Relaxed structures: BiF3

Films of BiF3 with (100) faces were cut to different thicknesses. Each has the bulk's composition, and bare surfaces. The in-plane lattice was held at the bulk's, and all atoms relaxed.

BiF3 (Pnma), relaxed in r2SCAN+D4 (doubtful: it relaxed to a cell whose proportions differ from the given one's by over 8%):
{"group": "Pnma", "cell": {"a": 6.576, "b": 7.077, "c": 4.67}, "sites": [["Bi", "4c", 0.1361, 0.75, 0.0428], ["F", "4c", 0.0301, 0.25, 0.3922], ["F", "8d", 0.1654, 0.0612, 0.8695]]}

The (100) surface of BiF3 (Pnma), 6.5 Å film, relaxed in HSE06:
16
Lattice="7.002 0 0 0 5.0884 0 0 0 18.3655" pbc="T T F"
F 1.389 4.554 6.269
F 5.608 4.554 6.269
Bi 3.499 0.158 6.879
F 7 1.742 7.316
F 3.499 3.321 7.58
Bi 7 4.883 7.911
F 2.194 0.571 8.52
F 4.803 0.571 8.52
F 1.302 3.115 9.845
F 5.695 3.115 9.845
Bi 3.499 2.339 10.455
F 7 0.777 10.786
F 3.499 4.286 11.049
Bi 7 2.703 11.486
F 2.107 2.009 12.096
F 4.89 2.009 12.096

The (100) surface of BiF3 (Pnma), 6.5 Å film, relaxed in PBEsol:
16
Lattice="7.044 0 0 0 4.8672 0 0 0 18.3655" pbc="T T F"
F 1.417 4.359 6.29
F 5.622 4.359 6.29
Bi 3.52 0.176 6.931
F 7.041 1.771 7.397
F 3.52 3.065 7.607
Bi 7.041 4.634 7.948
F 2.208 0.553 8.592
F 4.831 0.553 8.592
F 1.309 2.986 9.773
F 5.73 2.986 9.773
Bi 3.52 2.2 10.418
F 7.041 0.632 10.759
F 3.52 4.204 10.969
Bi 7.041 2.609 11.435
F 2.1 1.926 12.075
F 4.939 1.926 12.075

The (100) surface of BiF3 (Pnma), 6.5 Å film, relaxed in r2SCAN:
16
Lattice="7.0491 0 0 0 4.8148 0 0 0 18.3655" pbc="T T F"
F 1.406 4.314 6.266
F 5.638 4.314 6.266
Bi 3.522 0.212 6.884
F 7.047 1.756 7.394
F 3.522 3.046 7.536
Bi 7.047 4.55 7.916
F 2.216 0.534 8.547
F 4.828 0.534 8.547
F 1.304 2.941 9.818
F 5.74 2.941 9.818
Bi 3.522 2.143 10.45
F 7.047 0.638 10.829
F 3.522 4.163 10.972
Bi 7.047 2.619 11.482
F 2.114 1.907 12.099
F 4.93 1.907 12.099

The (100) surface of BiF3 (Pnma), 6.5 Å film, relaxed in r2SCAN+D4:
16
Lattice="7.066 0 0 0 4.6974 0 0 0 18.3655" pbc="T T F"
F 1.407 4.22 6.244
F 5.654 4.22 6.244
Bi 3.531 0.244 6.868
F 7.064 1.762 7.399
F 3.531 2.93 7.477
Bi 7.064 4.397 7.89
F 2.225 0.508 8.537
F 4.836 0.508 8.537
F 1.303 2.857 9.828
F 5.758 2.857 9.828
Bi 3.531 2.048 10.476
F 7.064 0.581 10.888
F 3.531 4.111 10.966
Bi 7.064 2.593 11.497
F 2.121 1.871 12.122
F 4.94 1.871 12.122

The (100) surface of BiF3 (Pnma), 9.8 Å film, relaxed in HSE06:
24
Lattice="7.002 0 0 0 5.0884 0 0 0 21.6173" pbc="T T F"
F 1.429 4.678 6.284
F 5.568 4.678 6.284
Bi 3.499 0.289 6.824
F 7 1.864 7.366
F 3.499 3.46 7.593
Bi 7 5.008 7.986
F 2.228 0.71 8.521
F 4.769 0.71 8.521
F 1.329 3.348 9.866
F 5.668 3.348 9.866
Bi 3.499 2.508 10.171
F 7 0.842 10.269
F 3.499 4.247 11.348
Bi 7 2.581 11.446
F 2.167 1.74 11.752
F 4.83 1.74 11.752
F 1.268 4.379 13.096
F 5.729 4.379 13.096
Bi 3.499 0.08 13.631
F 7 1.628 14.024
F 3.499 3.225 14.252
Bi 7 4.799 14.793
F 2.067 0.411 15.334
F 4.93 0.411 15.334

The (100) surface of BiF3 (Pnma), 9.8 Å film, relaxed in PBEsol:
24
Lattice="7.044 0 0 0 4.8672 0 0 0 21.6173" pbc="T T F"
F 1.46 4.448 6.325
F 5.579 4.448 6.325
Bi 3.52 0.287 6.89
F 7.041 1.853 7.476
F 3.52 3.175 7.625
Bi 7.041 4.716 8.047
F 2.247 0.651 8.615
F 4.792 0.651 8.615
F 1.342 3.17 9.801
F 5.697 3.17 9.801
Bi 3.52 2.363 10.164
F 7.041 0.666 10.357
F 3.52 4.201 11.26
Bi 7.041 2.504 11.453
F 2.175 1.697 11.816
F 4.864 1.697 11.816
F 1.271 4.216 13.002
F 5.769 4.216 13.002
Bi 3.52 0.151 13.57
F 7.041 1.692 13.993
F 3.52 3.014 14.141
Bi 7.041 4.58 14.727
F 2.057 0.419 15.292
F 4.982 0.419 15.292

The (100) surface of BiF3 (Pnma), 9.8 Å film, relaxed in r2SCAN:
24
Lattice="7.0491 0 0 0 4.8148 0 0 0 21.6173" pbc="T T F"
F 1.446 4.381 6.287
F 5.599 4.381 6.287
Bi 3.522 0.289 6.835
F 7.047 1.828 7.447
F 3.522 3.128 7.554
Bi 7.047 4.625 7.993
F 2.25 0.613 8.554
F 4.795 0.613 8.554
F 1.34 3.103 9.784
F 5.704 3.103 9.784
Bi 3.522 2.322 10.173
F 7.047 0.642 10.396
F 3.522 4.173 11.221
Bi 7.047 2.493 11.444
F 2.18 1.712 11.833
F 4.864 1.712 11.833
F 1.27 4.202 13.064
F 5.774 4.202 13.064
Bi 3.522 0.19 13.624
F 7.047 1.687 14.063
F 3.522 2.987 14.17
Bi 7.047 4.526 14.782
F 2.074 0.434 15.33
F 4.97 0.434 15.33

The (100) surface of BiF3 (Pnma), 9.8 Å film, relaxed in r2SCAN+D4:
24
Lattice="7.066 0 0 0 4.6974 0 0 0 21.6173" pbc="T T F"
F 1.439 4.245 6.261
F 5.622 4.245 6.261
Bi 3.531 0.273 6.812
F 7.064 1.806 7.423
F 3.531 2.973 7.501
Bi 7.064 4.45 7.953
F 2.257 0.557 8.525
F 4.804 0.557 8.525
F 1.34 2.972 9.744
F 5.721 2.972 9.744
Bi 3.531 2.222 10.184
F 7.064 0.56 10.489
F 3.531 4.138 11.129
Bi 7.064 2.475 11.433
F 2.188 1.725 11.873
F 4.873 1.725 11.873
F 1.271 4.14 13.092
F 5.79 4.14 13.092
Bi 3.531 0.247 13.664
F 7.064 1.724 14.116
F 3.531 2.891 14.194
Bi 7.064 4.424 14.805
F 2.089 0.453 15.357
F 4.972 0.453 15.357

The (100) surface of BiF3 (Pnma), 13.0 Å film, relaxed in HSE06:
32
Lattice="7.002 0 0 0 5.0884 0 0 0 24.8691" pbc="T T F"
F 1.426 4.573 6.276
F 5.571 4.573 6.276
Bi 3.499 0.19 6.782
F 7 1.781 7.328
F 3.499 3.367 7.575
Bi 7 4.936 7.984
F 2.235 0.644 8.477
F 4.762 0.644 8.477
F 1.37 3.274 9.762
F 5.627 3.274 9.762
Bi 3.499 2.423 10.07
F 7 0.787 10.305
F 3.499 4.199 11.222
Bi 7 2.582 11.432
F 2.178 1.73 11.743
F 4.819 1.73 11.743
F 1.318 4.275 13.126
F 5.679 4.275 13.126
Bi 3.499 0.038 13.437
F 7 1.655 13.647
F 3.499 3.331 14.564
Bi 7 4.968 14.799
F 2.126 0.729 15.107
F 4.871 0.729 15.107
F 1.261 3.188 16.392
F 5.736 3.188 16.392
Bi 3.499 2.392 16.885
F 7 0.823 17.294
F 3.499 4.325 17.542
Bi 7 2.734 18.087
F 2.07 2.029 18.593
F 4.927 2.029 18.593

The (100) surface of BiF3 (Pnma), 13.0 Å film, relaxed in PBEsol:
32
Lattice="7.044 0 0 0 4.8672 0 0 0 24.8691" pbc="T T F"
F 1.457 4.36 6.34
F 5.582 4.36 6.34
Bi 3.52 0.202 6.863
F 7.041 1.788 7.472
F 3.52 3.097 7.621
Bi 7.041 4.659 8.076
F 2.255 0.601 8.59
F 4.784 0.601 8.59
F 1.379 3.117 9.75
F 5.66 3.117 9.75
Bi 3.52 2.289 10.09
F 7.041 0.633 10.409
F 3.52 4.18 11.14
Bi 7.041 2.525 11.481
F 2.198 1.704 11.838
F 4.841 1.704 11.838
F 1.319 4.138 13.031
F 5.72 4.138 13.031
Bi 3.52 0.091 13.388
F 7.041 1.747 13.729
F 3.52 3.067 14.46
Bi 7.041 4.723 14.779
F 2.138 0.684 15.119
F 4.901 0.684 15.119
F 1.263 3.035 16.279
F 5.777 3.035 16.279
Bi 3.52 2.226 16.793
F 7.041 0.663 17.248
F 3.52 4.221 17.397
Bi 7.041 2.636 18.006
F 2.06 1.926 18.529
F 4.979 1.926 18.529

The (100) surface of BiF3 (Pnma), 13.0 Å film, relaxed in r2SCAN:
32
Lattice="7.0491 0 0 0 4.8148 0 0 0 24.8691" pbc="T T F"
F 1.444 4.304 6.28
F 5.6 4.304 6.28
Bi 3.522 0.217 6.791
F 7.047 1.772 7.42
F 3.522 3.065 7.54
Bi 7.047 4.575 7.996
F 2.257 0.575 8.51
F 4.787 0.575 8.51
F 1.374 3.06 9.717
F 5.67 3.06 9.717
Bi 3.522 2.261 10.083
F 7.047 0.615 10.429
F 3.522 4.164 11.092
Bi 7.047 2.514 11.453
F 2.202 1.729 11.832
F 4.842 1.729 11.832
F 1.318 4.137 13.037
F 5.726 4.137 13.037
Bi 3.522 0.107 13.416
F 7.047 1.756 13.777
F 3.522 3.022 14.44
Bi 7.047 4.668 14.786
F 2.145 0.653 15.152
F 4.899 0.653 15.152
F 1.263 2.982 16.359
F 5.781 2.982 16.359
Bi 3.522 2.168 16.873
F 7.047 0.658 17.329
F 3.522 4.179 17.449
Bi 7.047 2.624 18.078
F 2.076 1.896 18.589
F 4.969 1.896 18.589

The (100) surface of BiF3 (Pnma), 13.0 Å film, relaxed in r2SCAN+D4:
32
Lattice="7.066 0 0 0 4.6974 0 0 0 24.8691" pbc="T T F"
F 1.442 4.191 6.246
F 5.619 4.191 6.246
Bi 3.531 0.229 6.765
F 7.064 1.77 7.401
F 3.531 2.936 7.482
Bi 7.064 4.415 7.952
F 2.264 0.539 8.482
F 4.797 0.539 8.482
F 1.367 2.958 9.691
F 5.694 2.958 9.691
Bi 3.531 2.189 10.086
F 7.064 0.55 10.486
F 3.531 4.139 11.025
Bi 7.064 2.49 11.441
F 2.214 1.743 11.846
F 4.847 1.743 11.846
F 1.314 4.091 13.023
F 5.747 4.091 13.023
Bi 3.531 0.141 13.428
F 7.064 1.791 13.844
F 3.531 2.898 14.383
Bi 7.064 4.537 14.783
F 2.162 0.609 15.178
F 4.9 0.609 15.178
F 1.264 2.888 16.387
F 5.797 2.888 16.387
Bi 3.531 2.066 16.917
F 7.064 0.587 17.387
F 3.531 4.119 17.468
Bi 7.064 2.578 18.104
F 2.086 1.843 18.623
F 4.975 1.843 18.623

The (100) surface of BiF3 (Pnma), 16.3 Å film, relaxed in HSE06:
40
Lattice="7.002 0 0 0 5.0884 0 0 0 28.1208" pbc="T T F"
F 1.432 4.627 6.269
F 5.565 4.627 6.269
Bi 3.499 0.251 6.761
F 7 1.84 7.31
F 3.499 3.432 7.57
Bi 7 5.001 7.984
F 2.238 0.714 8.459
F 4.759 0.714 8.459
F 1.366 3.34 9.755
F 5.632 3.34 9.755
Bi 3.499 2.492 10.026
F 7 0.856 10.275
F 3.499 4.291 11.157
Bi 7 2.643 11.437
F 2.188 1.794 11.714
F 4.809 1.794 11.714
F 1.354 4.343 13.026
F 5.643 4.343 13.026
Bi 3.499 0.112 13.326
F 7 1.711 13.672
F 3.499 3.378 14.449
Bi 7 4.977 14.794
F 2.142 0.745 15.095
F 4.855 0.745 15.095
F 1.308 3.295 16.407
F 5.689 3.295 16.407
Bi 3.499 2.445 16.684
F 7 0.798 16.964
F 3.499 4.232 17.846
Bi 7 2.597 18.095
F 2.131 1.749 18.366
F 4.867 1.749 18.366
F 1.258 4.374 19.662
F 5.739 4.374 19.662
Bi 3.499 0.087 20.137
F 7 1.657 20.551
F 3.499 3.248 20.811
Bi 7 4.837 21.36
F 2.064 0.461 21.852
F 4.933 0.461 21.852

The (100) surface of BiF3 (Pnma), 16.3 Å film, relaxed in PBEsol:
40
Lattice="7.044 0 0 0 4.8672 0 0 0 28.1208" pbc="T T F"
F 1.461 4.41 6.346
F 5.578 4.41 6.346
Bi 3.52 0.258 6.854
F 7.041 1.84 7.478
F 3.52 3.152 7.623
Bi 7.041 4.714 8.093
F 2.258 0.661 8.586
F 4.781 0.661 8.586
F 1.374 3.176 9.763
F 5.665 3.176 9.763
Bi 3.52 2.349 10.06
F 7.041 0.693 10.396
F 3.52 4.257 11.099
Bi 7.041 2.574 11.51
F 2.208 1.754 11.824
F 4.831 1.754 11.824
F 1.348 4.186 12.982
F 5.691 4.186 12.982
Bi 3.52 0.156 13.307
F 7.041 1.777 13.765
F 3.52 3.09 14.356
Bi 7.041 4.711 14.814
F 2.169 0.681 15.139
F 4.87 0.681 15.139
F 1.309 3.113 16.297
F 5.73 3.113 16.297
Bi 3.52 2.293 16.611
F 7.041 0.611 17.021
F 3.52 4.174 17.725
Bi 7.041 2.518 18.06
F 2.143 1.691 18.358
F 4.896 1.691 18.358
F 1.259 4.207 19.535
F 5.78 4.207 19.535
Bi 3.52 0.153 20.028
F 7.041 1.715 20.498
F 3.52 3.028 20.643
Bi 7.041 4.609 21.266
F 2.056 0.458 21.775
F 4.983 0.458 21.775

The (100) surface of BiF3 (Pnma), 16.3 Å film, relaxed in r2SCAN:
40
Lattice="7.0491 0 0 0 4.8148 0 0 0 28.1208" pbc="T T F"
F 1.45 4.351 6.272
F 5.594 4.351 6.272
Bi 3.522 0.268 6.769
F 7.047 1.822 7.415
F 3.522 3.118 7.53
Bi 7.047 4.627 8.002
F 2.26 0.631 8.494
F 4.784 0.631 8.494
F 1.373 3.12 9.714
F 5.671 3.12 9.714
Bi 3.522 2.316 10.036
F 7.047 0.67 10.391
F 3.522 4.227 11.053
Bi 7.047 2.556 11.464
F 2.211 1.766 11.797
F 4.833 1.766 11.797
F 1.349 4.173 12.97
F 5.695 4.173 12.97
Bi 3.522 0.161 13.316
F 7.047 1.78 13.787
F 3.522 3.035 14.334
Bi 7.047 4.654 14.804
F 2.17 0.642 15.151
F 4.874 0.642 15.151
F 1.308 3.049 16.323
F 5.736 3.049 16.323
Bi 3.522 2.258 16.657
F 7.047 0.588 17.068
F 3.522 4.145 17.73
Bi 7.047 2.498 18.085
F 2.147 1.695 18.406
F 4.897 1.695 18.406
F 1.26 4.183 19.627
F 5.785 4.183 19.627
Bi 3.522 0.187 20.119
F 7.047 1.697 20.591
F 3.522 2.993 20.706
Bi 7.047 4.547 21.352
F 2.069 0.464 21.848
F 4.975 0.464 21.848

The (100) surface of BiF3 (Pnma), 16.3 Å film, relaxed in r2SCAN+D4:
40
Lattice="7.066 0 0 0 4.6974 0 0 0 28.1208" pbc="T T F"
F 1.447 4.22 6.239
F 5.614 4.22 6.239
Bi 3.531 0.259 6.74
F 7.064 1.802 7.396
F 3.531 2.97 7.469
Bi 7.064 4.449 7.956
F 2.268 0.577 8.464
F 4.793 0.577 8.464
F 1.37 2.999 9.679
F 5.691 2.999 9.679
Bi 3.531 2.224 10.035
F 7.064 0.585 10.449
F 3.531 4.178 10.989
Bi 7.064 2.519 11.446
F 2.223 1.761 11.811
F 4.838 1.761 11.811
F 1.341 4.105 12.964
F 5.72 4.105 12.964
Bi 3.531 0.175 13.325
F 7.064 1.8 13.824
F 3.531 2.898 14.297
Bi 7.064 4.523 14.796
F 2.187 0.593 15.157
F 4.874 0.593 15.157
F 1.305 2.936 16.31
F 5.756 2.936 16.31
Bi 3.531 2.179 16.674
F 7.064 0.52 17.132
F 3.531 4.112 17.672
Bi 7.064 2.474 18.086
F 2.158 1.699 18.442
F 4.903 1.699 18.442
F 1.26 4.121 19.657
F 5.801 4.121 19.657
Bi 3.531 0.248 20.165
F 7.064 1.728 20.652
F 3.531 2.896 20.724
Bi 7.064 4.438 21.381
F 2.081 0.477 21.882
F 4.98 0.477 21.882
